Relaxed structures: V5Ru2

Films of V5Ru2 were cut with (001) or (100) faces. Each has the bulk's composition, and bare surfaces. Indices refer to the conventional cell of the ordered crystal (C2/m). On the cubic axes of the simpler crystal in which V and Ru aren't told apart, (001) is of the type {310} and (100) is of the type {210}. The in-plane lattice was held at the bulk's, and all atoms relaxed.

V5Ru2 (C2/m), relaxed in PBEsol:
{"group": "C2/m", "cell": {"a": 9.396, "b": 2.945, "c": 6.605, "beta": 98.23}, "sites": [["Ru", "4i", 0.0715, 0.5, 0.7135], ["V", "2a", 0, 0, 0], ["V", "4i", 0.1451, 0, 0.4258], ["V", "4i", 0.2139, 0.5, 0.1411]]}

The (001) surface of V5Ru2 (C2/m), 13.1 Å film, relaxed in r2SCAN:
14
Lattice="4.9608 0.0023 0 -0.8865 2.8278 0 0 0 25.1047" pbc="T T F"
V 2.214 2.247 6.652
Ru 4.432 1.389 7.431
V 1.773 0.556 8.302
V 3.177 2.549 9.257
V 0.462 1.698 10.206
Ru 2.702 0.847 11.14
V 0.003 0.001 12.069
V 1.344 1.974 13.036
Ru 3.605 1.13 13.965
V 0.885 0.277 14.899
V 2.244 2.256 15.847
V -0.426 1.419 16.803
Ru 1.876 0.588 17.673
V 3.208 2.558 18.453

The (001) surface of V5Ru2 (C2/m), 13.1 Å film, relaxed in PBEsol:
14
Lattice="4.9233 0 0 -0.8811 2.8105 0 0 0 25.1047" pbc="T T F"
V 2.189 2.23 6.68
Ru 4.412 1.383 7.447
V 1.767 0.554 8.333
V 3.153 2.532 9.273
V 0.452 1.685 10.213
Ru 2.68 0.84 11.15
V 0.009 0.003 12.069
V 1.327 1.96 13.035
Ru 3.58 1.122 13.954
V 0.884 0.277 14.891
V 2.225 2.241 15.832
V -0.43 1.408 16.771
Ru 1.847 0.579 17.657
V 3.189 2.543 18.424

The (100) surface of V5Ru2 (C2/m), 9.3 Å film, relaxed in r2SCAN:
14
Lattice="2.9635 0 0 0 6.6386 0 0 0 21.6284" pbc="T T F"
V 0 5.25 6.626
V 1.482 3.351 7.118
Ru 0 1.356 7.885
V 1.482 5.963 8.422
Ru 0 3.966 9.16
V 1.482 1.951 9.796
V 0 6.602 10.487
V 1.482 4.648 11.141
V 0 2.661 11.832
Ru 1.482 0.646 12.468
V 0 5.286 13.206
Ru 1.482 3.255 13.743
V 0 1.26 14.511
V 1.482 6 15.002

The (100) surface of V5Ru2 (C2/m), 9.3 Å film, relaxed in PBEsol:
14
Lattice="2.9454 0 0 0 6.6053 0 0 0 21.6284" pbc="T T F"
V 0 5.228 6.665
V 1.473 3.342 7.14
Ru 0 1.353 7.901
V 1.473 5.936 8.443
Ru 0 3.942 9.173
V 1.473 1.94 9.811
V 0 6.567 10.481
V 1.473 4.627 11.147
V 0 2.649 11.817
Ru 1.473 0.647 12.455
V 0 5.257 13.186
Ru 1.473 3.235 13.728
V 0 1.247 14.488
V 1.473 5.965 14.963
